Relaxed point defects in Ca2TeCl2 (P-3m1)

Each is one defect in a periodic cell, named by the atoms that it adds and removes. Nearby atoms may have rearranged, and its site needn't be the most stable one. Unless it was free, the lattice is the bulk crystal's, which may come from another functional.

S in place of one Cl atom (Ca20Cl19STe10, charge +1), loosely relaxed in r2SCAN+rVV10:
50
Lattice="-6.7457 -3.8946 -7.8964 -11.2428 3.8946 0 4.4971 7.7892 -7.8964" pbc="T T T"
Ca -6.75 6.493 -13.961
Ca -11.225 6.564 -13.904
Ca -4.5 2.671 -13.847
Cl -9 5.204 -12.973
Cl -13.466 5.268 -12.841
Cl -4.451 5.342 -12.813
Cl -0.031 5.34 -12.819
Cl -13.441 2.641 -10.865
Cl -4.612 2.588 -10.864
Cl -8.997 2.665 -10.85
Cl -6.928 6.52 -10.852
Cl -11.115 6.497 -10.832
S -2.227 5.295 -10.119
Ca 0.412 5.222 -9.892
Ca -13.476 5.264 -9.9
Ca -11.236 1.333 -9.796
Ca -6.801 1.276 -9.811
Ca -4.856 5.154 -9.793
Ca -6.686 9.12 -9.822
Ca -9.024 5.176 -9.658
Te -2.253 4.015 -8.054
Te -13.497 0.059 -7.906
Te -9.017 0.053 -7.917
Te -4.501 0.073 -7.948
Te -11.26 3.926 -7.872
Te -8.881 7.842 -7.855
Te -4.517 7.777 -7.929
Te 0.041 7.768 -7.927
Te -6.82 3.822 -7.789
Ca -6.742 -1.363 -6.251
Ca 0.165 2.617 -6.034
Ca -13.503 2.707 -6.047
Ca -6.677 6.515 -5.971
Ca -2.257 6.55 -6.028
Ca -4.769 2.478 -5.861
Ca -9.038 2.554 -5.933
Cl -2.273 1.628 -5.248
Cl -11.267 1.268 -4.977
Cl -4.439 5.126 -5.01
Cl -0.061 5.174 -5.026
Cl -8.941 5.199 -4.949
Cl -6.815 0.893 -4.718
Cl -13.315 2.859 -3.089
Cl -0.011 2.574 -2.965
Cl -8.945 2.634 -2.948
Cl -4.544 2.58 -2.938
Ca -8.974 5.237 -1.9
Ca -6.751 1.28 -1.785
Ca -2.248 1.393 -1.81
Te -11.232 3.868 -0.029
